Relaxed structures: Ru(0001) on Li2O(110) (antifluorite structure)

The metal film is strained to fit the substrate, and the learned potential PET-MAD placed it. DFT then relaxed the substrate's upper half and the film's two nearest planes, with the rest of the film rigid.

The interface (60 Li, 30 O and 48 Ru atoms), relaxed in r2SCAN+rVV10:
138
Lattice="-6.4515 4.5619 0 -3.2258 -9.1238 0 0 0 27.823" pbc="T T F"
Li -8.065 -5.594 5.501
Li -4.839 -5.594 5.501
Li -8.064 -3.535 5.5
Li -4.838 -3.535 5.5
Li -1.612 -3.535 5.5
Li -8.065 -1.032 5.501
Li -4.839 -1.032 5.501
Li -1.613 -1.032 5.501
Li -4.838 1.026 5.5
Li -1.612 1.026 5.5
O -6.45 -4.565 5.582
O -3.225 -4.565 5.582
O -6.45 -0.003 5.582
O -3.225 -0.003 5.582
O -6.45 4.559 5.582
Li -3.225 -7.984 7.096
O -4.839 -6.845 7.055
Li -6.453 -5.706 7.095
Li -3.227 -5.706 7.095
Li -6.451 -3.422 7.096
Li -3.225 -3.422 7.096
O -8.064 -2.283 7.055
O -4.839 -2.283 7.055
O -1.613 -2.283 7.055
Li -6.452 -1.145 7.095
Li -3.227 -1.145 7.095
Li -6.451 1.14 7.096
Li -3.225 1.14 7.096
O -4.839 2.279 7.055
Li -6.453 3.417 7.095
Li -4.839 -5.702 8.714
O -6.452 -4.562 8.714
O -3.226 -4.562 8.714
Li -8.064 -3.421 8.714
Li -4.839 -3.421 8.714
Li -1.613 -3.421 8.714
Li -8.064 -1.141 8.714
Li -4.839 -1.14 8.714
Li -1.613 -1.14 8.714
O -6.452 0 8.714
O -3.226 0 8.714
O 0 0 8.714
Li -4.839 1.141 8.714
Li -1.613 1.141 8.714
Li -4.839 3.421 8.714
Li -3.228 -7.984 10.321
O -4.838 -6.844 10.332
Li -6.448 -5.707 10.33
Li -3.228 -5.703 10.322
Li -6.453 -3.429 10.323
Li -3.228 -3.423 10.323
O -8.063 -2.286 10.332
O -4.839 -2.283 10.327
O -1.615 -2.282 10.324
Li -6.451 -1.146 10.313
Li -3.234 -1.143 10.32
Li -6.453 1.139 10.311
Li -3.223 1.14 10.323
O -4.841 2.277 10.331
Li -6.449 3.421 10.317
Li -4.825 -7.985 11.94
Li -8.07 -5.677 11.939
Li -8.067 -3.457 11.939
Li -1.597 -3.453 11.917
Li -4.856 -3.439 11.937
Li -8.055 -1.154 11.924
Li -4.868 -1.131 11.933
Li -1.607 -1.133 11.913
O -0.014 0.001 11.946
Li -4.857 1.141 11.925
Li -4.827 -5.683 11.953
O -6.451 -4.581 11.953
O -3.209 -4.562 11.957
O -6.455 -0.008 11.951
O -3.234 0 11.965
O -4.784 -6.818 13.524
Li -3.17 -5.721 13.544
Li -3.2 -3.369 13.525
O -8.068 -2.36 13.536
O -4.907 -2.289 13.486
O -1.579 -2.317 13.473
Li -3.23 -1.213 13.507
Li -3.254 1.14 13.528
Li -6.445 1.187 13.536
O -4.874 2.344 13.515
Li -6.499 3.392 13.529
Li -3.243 -7.945 13.56
Li -6.451 -5.777 13.577
Li -6.446 -3.426 13.557
Li -6.467 -1.194 13.551
Ru -1.248 -2.562 15.728
Ru -8.136 -3.274 15.766
Ru -5.622 -2.211 15.827
Ru -5.154 3.059 15.752
Ru -3.969 -6.413 15.871
Ru -7.891 -0.673 15.894
Ru -0.916 0.057 15.94
Ru -5.48 0.434 15.935
Ru -6.02 -4.838 15.979
Ru -3.611 -3.781 15.991
Ru -3.326 -1.011 16.009
Ru -3.037 1.57 16.009
Ru -2.333 -6.516 17.944
Ru -9.023 -4.609 17.916
Ru -2.039 -3.855 17.947
Ru -6.101 1.872 17.943
Ru -4.729 -7.667 18.01
Ru -6.901 -6.11 18.014
Ru -4.481 -4.992 18.011
Ru -6.634 -3.453 17.967
Ru -4.203 -2.334 18.032
Ru -1.773 -1.192 17.99
Ru -6.356 -0.804 17.963
Ru -3.953 0.343 18.019
Ru -3.858 -6.389 20.123
Ru -6.009 -4.869 20.123
Ru -3.589 -3.728 20.123
Ru -8.159 -3.348 20.123
Ru -1.17 -2.588 20.123
Ru -5.74 -2.207 20.123
Ru -3.32 -1.067 20.123
Ru -7.89 -0.687 20.123
Ru -0.901 0.073 20.123
Ru -5.471 0.454 20.123
Ru -3.052 1.594 20.123
Ru -5.202 3.115 20.123
Ru -4.754 -7.656 22.251
Ru -2.335 -6.516 22.251
Ru -6.905 -6.136 22.251
Ru -4.485 -4.995 22.251
Ru -9.055 -4.615 22.251
Ru -2.066 -3.855 22.251
Ru -6.636 -3.475 22.251
Ru -4.216 -2.334 22.251
Ru -1.797 -1.194 22.251
Ru -6.367 -0.814 22.251
Ru -3.948 0.327 22.251
Ru -6.098 1.847 22.251

The substrate's slab alone (60 Li and 30 O atoms), relaxed in r2SCAN+rVV10:
90
Lattice="-6.4515 4.5619 0 -3.2258 -9.1238 0 0 0 27.823" pbc="T T F"
Li -8.065 -5.594 5.501
Li -4.839 -5.594 5.501
Li -8.064 -3.535 5.5
Li -4.838 -3.535 5.5
Li -1.612 -3.535 5.5
Li -8.065 -1.032 5.501
Li -4.839 -1.032 5.501
Li -1.613 -1.032 5.501
Li -4.838 1.026 5.5
Li -1.612 1.026 5.5
O -6.45 -4.565 5.582
O -3.225 -4.565 5.582
O -6.45 -0.003 5.582
O -3.225 -0.003 5.582
O -6.45 4.559 5.582
Li -3.225 -7.984 7.096
O -4.839 -6.845 7.055
Li -6.453 -5.706 7.095
Li -3.227 -5.706 7.095
Li -6.451 -3.422 7.096
Li -3.225 -3.422 7.096
O -8.064 -2.283 7.055
O -4.839 -2.283 7.055
O -1.613 -2.283 7.055
Li -6.452 -1.145 7.095
Li -3.227 -1.145 7.095
Li -6.451 1.14 7.096
Li -3.225 1.14 7.096
O -4.839 2.279 7.055
Li -6.453 3.417 7.095
Li -4.839 -5.702 8.714
O -6.452 -4.562 8.714
O -3.226 -4.562 8.714
Li -8.064 -3.421 8.714
Li -4.839 -3.421 8.714
Li -1.613 -3.421 8.714
Li -8.064 -1.141 8.714
Li -4.839 -1.14 8.714
Li -1.613 -1.14 8.714
O -6.452 0 8.714
O -3.226 0 8.714
O 0 0 8.714
Li -4.839 1.141 8.714
Li -1.613 1.141 8.714
Li -4.839 3.421 8.714
Li -3.226 -7.981 10.324
O -4.839 -6.843 10.306
Li -6.452 -5.705 10.324
Li -3.226 -5.705 10.324
Li -6.452 -3.419 10.324
Li -3.226 -3.419 10.324
O -8.065 -2.281 10.306
O -4.839 -2.281 10.306
O -1.613 -2.281 10.306
Li -6.452 -1.143 10.324
Li -3.226 -1.143 10.324
Li -6.452 1.143 10.324
Li -3.226 1.143 10.324
O -4.839 2.281 10.306
Li -6.452 3.419 10.324
Li -8.064 -5.698 11.93
Li -4.839 -5.698 11.93
Li -8.064 -3.424 11.93
Li -4.839 -3.424 11.93
Li -1.613 -3.424 11.93
Li -8.064 -1.136 11.93
Li -4.838 -1.136 11.93
Li -1.613 -1.136 11.93
Li -4.839 1.138 11.93
Li -1.613 1.137 11.93
O -6.451 -4.562 11.982
O -3.226 -4.562 11.982
O -6.451 0 11.982
O -3.226 0 11.982
O 0 0 11.982
O -4.838 -6.842 13.448
O -8.064 -2.28 13.448
O -4.838 -2.28 13.448
O -1.613 -2.28 13.448
O -4.838 2.281 13.448
Li -3.226 -7.877 13.521
Li -6.451 -5.808 13.521
Li -3.226 -5.808 13.521
Li -6.451 -3.315 13.521
Li -3.226 -3.315 13.521
Li -6.451 -1.246 13.521
Li -3.226 -1.246 13.521
Li -6.451 1.247 13.521
Li -3.226 1.247 13.521
Li -6.451 3.316 13.521

The strained film alone (48 Ru atoms), relaxed in r2SCAN+rVV10:
48
Lattice="-6.4515 4.5619 0 -3.2258 -9.1238 0 0 0 27.823" pbc="T T F"
Ru -4.219 -6.139 15.793
Ru -1.8 -4.998 15.793
Ru -6.369 -4.618 15.793
Ru -3.95 -3.478 15.793
Ru -8.52 -3.098 15.793
Ru -1.531 -2.337 15.793
Ru -6.101 -1.957 15.793
Ru -3.681 -0.817 15.793
Ru -1.262 0.324 15.793
Ru -5.832 0.704 15.793
Ru -3.412 1.844 15.793
Ru -5.563 3.365 15.793
Ru -5.108 -7.399 17.864
Ru -2.689 -6.258 17.864
Ru -7.259 -5.878 17.864
Ru -4.84 -4.738 17.864
Ru -9.409 -4.357 17.864
Ru -2.42 -3.597 17.864
Ru -6.99 -3.217 17.864
Ru -4.571 -2.077 17.864
Ru -2.151 -0.936 17.864
Ru -6.721 -0.556 17.864
Ru -4.302 0.585 17.864
Ru -6.452 2.105 17.864
Ru -4.222 -6.142 20.009
Ru -1.803 -5.002 20.009
Ru -6.373 -4.622 20.009
Ru -3.953 -3.481 20.009
Ru -8.523 -3.101 20.009
Ru -1.534 -2.341 20.009
Ru -6.104 -1.96 20.009
Ru -3.685 -0.82 20.009
Ru -1.265 0.321 20.009
Ru -5.835 0.701 20.009
Ru -3.416 1.841 20.009
Ru -5.566 3.362 20.009
Ru -5.118 -7.409 22.136
Ru -2.699 -6.269 22.136
Ru -7.269 -5.889 22.136
Ru -4.849 -4.748 22.136
Ru -9.419 -4.368 22.136
Ru -2.43 -3.608 22.136
Ru -7 -3.228 22.136
Ru -4.581 -2.087 22.136
Ru -2.161 -0.947 22.136
Ru -6.731 -0.567 22.136
Ru -4.312 0.574 22.136
Ru -6.462 2.095 22.136
